Relaxed structures: Fddd TiSi2(111) on P42/mnm MgSb2O6(100)

4 cells of TiSi2(111) on 2 of MgSb2O6(100), with [1-10] along [010]; the film is strained by −2.1% and −2.3% in the plane and +1.1% along its normal. The learned potential PET-MAD placed the film on the substrate, for up to three pairs of terminations. DFT then relaxed up to 6 Å on each side of the interface, with the rest of the substrate held and the rest of the film rigid, and the same atoms of each slab alone.

The strained slab of Fddd TiSi2(111) alone (64 Si and 32 Ti atoms), relaxed in r2SCAN+rVV10:
96
Lattice="4.6503 0 0 0 18.5075 0 0 0 28" pbc="T T F"
Si 1.872 0.924 6.937
Si 3.035 5.551 6.937
Si 4.197 10.177 6.937
Si 0.71 14.804 6.937
Si 4.274 3.635 7.584
Si 0.786 8.261 7.584
Si 1.949 12.888 7.584
Si 3.111 17.515 7.584
Ti 4.261 1.213 7.95
Ti 0.773 5.84 7.95
Ti 1.936 10.467 7.95
Ti 3.098 15.094 7.95
Ti 1.911 3.123 8.704
Ti 3.074 7.75 8.704
Ti 4.236 12.377 8.704
Ti 0.749 17.004 8.704
Si 1.948 0.656 9.306
Si 3.111 5.283 9.306
Si 4.274 9.91 9.306
Si 0.786 14.537 9.306
Si 4.249 2.55 10.077
Si 0.761 7.177 10.077
Si 1.924 11.804 10.077
Si 3.086 16.431 10.077
Si 4.241 0.081 10.388
Si 0.753 4.708 10.388
Si 1.916 9.335 10.388
Si 3.078 13.962 10.388
Si 1.879 2.013 11.336
Si 3.042 6.64 11.336
Si 4.204 11.267 11.336
Si 0.716 15.894 11.336
Ti 3.115 4.152 11.676
Ti 4.277 8.779 11.676
Ti 0.789 13.406 11.676
Ti 1.952 18.033 11.676
Ti 4.219 1.403 12.576
Ti 0.731 6.03 12.576
Ti 1.894 10.657 12.576
Ti 3.056 15.284 12.576
Si 0.78 3.556 12.928
Si 1.943 8.183 12.928
Si 3.106 12.81 12.928
Si 4.268 17.437 12.928
Si 1.907 0.815 13.85
Si 3.07 5.442 13.85
Si 4.232 10.069 13.85
Si 0.745 14.695 13.85
Si 3.056 2.99 14.152
Si 4.218 7.617 14.152
Si 0.731 12.244 14.152
Si 1.893 16.871 14.152
Si 4.184 0.247 15.066
Si 0.697 4.874 15.066
Si 1.859 9.501 15.066
Si 3.022 14.127 15.066
Ti 0.745 2.404 15.425
Ti 1.907 7.031 15.425
Ti 3.07 11.658 15.425
Ti 4.232 16.285 15.425
Ti 3.027 4.283 16.307
Ti 4.19 8.91 16.307
Ti 0.702 13.537 16.307
Ti 1.865 18.164 16.307
Si 3.109 1.782 16.649
Si 4.271 6.409 16.649
Si 0.784 11.035 16.649
Si 1.946 15.662 16.649
Si 0.721 3.72 17.605
Si 1.883 8.347 17.605
Si 3.046 12.974 17.605
Si 4.208 17.601 17.605
Si 0.712 1.262 17.903
Si 1.874 5.889 17.903
Si 3.037 10.515 17.903
Si 4.199 15.142 17.903
Si 2.982 3.154 18.643
Si 4.145 7.78 18.643
Si 0.657 12.407 18.643
Si 1.819 17.034 18.643
Ti 3.053 0.689 19.25
Ti 4.215 5.315 19.25
Ti 0.728 9.942 19.25
Ti 1.89 14.569 19.25
Ti 0.7 2.591 20.031
Ti 1.862 7.218 20.031
Ti 3.025 11.845 20.031
Ti 4.188 16.471 20.031
Si 0.655 0.182 20.421
Si 1.818 4.809 20.421
Si 2.98 9.436 20.421
Si 4.143 14.063 20.421
Si 3.08 2.893 20.997
Si 4.242 7.52 20.997
Si 0.754 12.147 20.997
Si 1.917 16.773 20.997
